Relaxed crystal structures

LiMgPdPt (F-43m), relaxed in r2SCAN:
{"group": "F-43m", "cell": {"a": 6.108}, "sites": [["Li", "4a", 0, 0, 0], ["Mg", "4b", 0.5, 0.5, 0.5], ["Pd", "4c", 0.25, 0.25, 0.25], ["Pt", "4d", 0.75, 0.75, 0.75]]}

LiPdPtZn (F-43m), relaxed in r2SCAN:
{"group": "F-43m", "cell": {"a": 5.981}, "sites": [["Li", "4a", 0, 0, 0], ["Zn", "4b", 0.5, 0.5, 0.5], ["Pd", "4c", 0.25, 0.25, 0.25], ["Pt", "4d", 0.75, 0.75, 0.75]]}

LiMgNiPt (F-43m), relaxed in r2SCAN:
{"group": "F-43m", "cell": {"a": 5.97}, "sites": [["Li", "4a", 0, 0, 0], ["Mg", "4b", 0.5, 0.5, 0.5], ["Ni", "4c", 0.25, 0.25, 0.25], ["Pt", "4d", 0.75, 0.75, 0.75]]}

LiPdPtAl (F-43m), relaxed in PBEsol:
{"group": "F-43m", "cell": {"a": 5.949}, "sites": [["Li", "4a", 0, 0, 0], ["Al", "4b", 0.5, 0.5, 0.5], ["Pd", "4c", 0.25, 0.25, 0.25], ["Pt", "4d", 0.75, 0.75, 0.75]]}

LiPdPtBe (F-43m), relaxed in r2SCAN:
{"group": "F-43m", "cell": {"a": 5.713}, "sites": [["Li", "4a", 0, 0, 0], ["Be", "4b", 0.5, 0.5, 0.5], ["Pd", "4c", 0.25, 0.25, 0.25], ["Pt", "4d", 0.75, 0.75, 0.75]]}

LiIrPtAl (F-43m), relaxed in PBEsol:
{"group": "F-43m", "cell": {"a": 5.888}, "sites": [["Li", "4a", 0, 0, 0], ["Al", "4b", 0.5, 0.5, 0.5], ["Ir", "4c", 0.25, 0.25, 0.25], ["Pt", "4d", 0.75, 0.75, 0.75]]}

LiRhPtAl (F-43m), relaxed in PBEsol:
{"group": "F-43m", "cell": {"a": 5.882}, "sites": [["Li", "4a", 0, 0, 0], ["Al", "4b", 0.5, 0.5, 0.5], ["Rh", "4c", 0.25, 0.25, 0.25], ["Pt", "4d", 0.75, 0.75, 0.75]]}

LiIrPtGa (F-43m), relaxed in PBEsol:
{"group": "F-43m", "cell": {"a": 5.916}, "sites": [["Li", "4a", 0, 0, 0], ["Ga", "4b", 0.5, 0.5, 0.5], ["Ir", "4c", 0.25, 0.25, 0.25], ["Pt", "4d", 0.75, 0.75, 0.75]]}

LiIrPtAl (F-43m), relaxed in r2SCAN:
{"group": "F-43m", "cell": {"a": 5.905}, "sites": [["Li", "4a", 0, 0, 0], ["Al", "4b", 0.5, 0.5, 0.5], ["Ir", "4c", 0.25, 0.25, 0.25], ["Pt", "4d", 0.75, 0.75, 0.75]]}

LiIrPtAl (P4/nmm), relaxed in r2SCAN:
{"group": "P4/nmm", "origin": 1, "cell": {"a": 4.192, "c": 5.887}, "sites": [["Ir", "2a", 0, 0, 0], ["Pt", "2b", 0, 0, 0.5], ["Al", "2c", 0, 0.5, 0.2367], ["Li", "2c", 0, 0.5, 0.7514]]}

LiIrPtAl (R3m), relaxed in r2SCAN:
{"group": "R3m", "cell": {"a": 4.182, "c": 20.527}, "sites": [["Al", "3a", 0, 0, 0], ["Ir", "3a", 0, 0, 0.1241], ["Li", "3a", 0, 0, 0.2485], ["Ir", "3a", 0, 0, 0.3749], ["Li", "3a", 0, 0, 0.5009], ["Pt", "3a", 0, 0, 0.6261], ["Al", "3a", 0, 0, 0.7534], ["Pt", "3a", 0, 0, 0.8757]]}
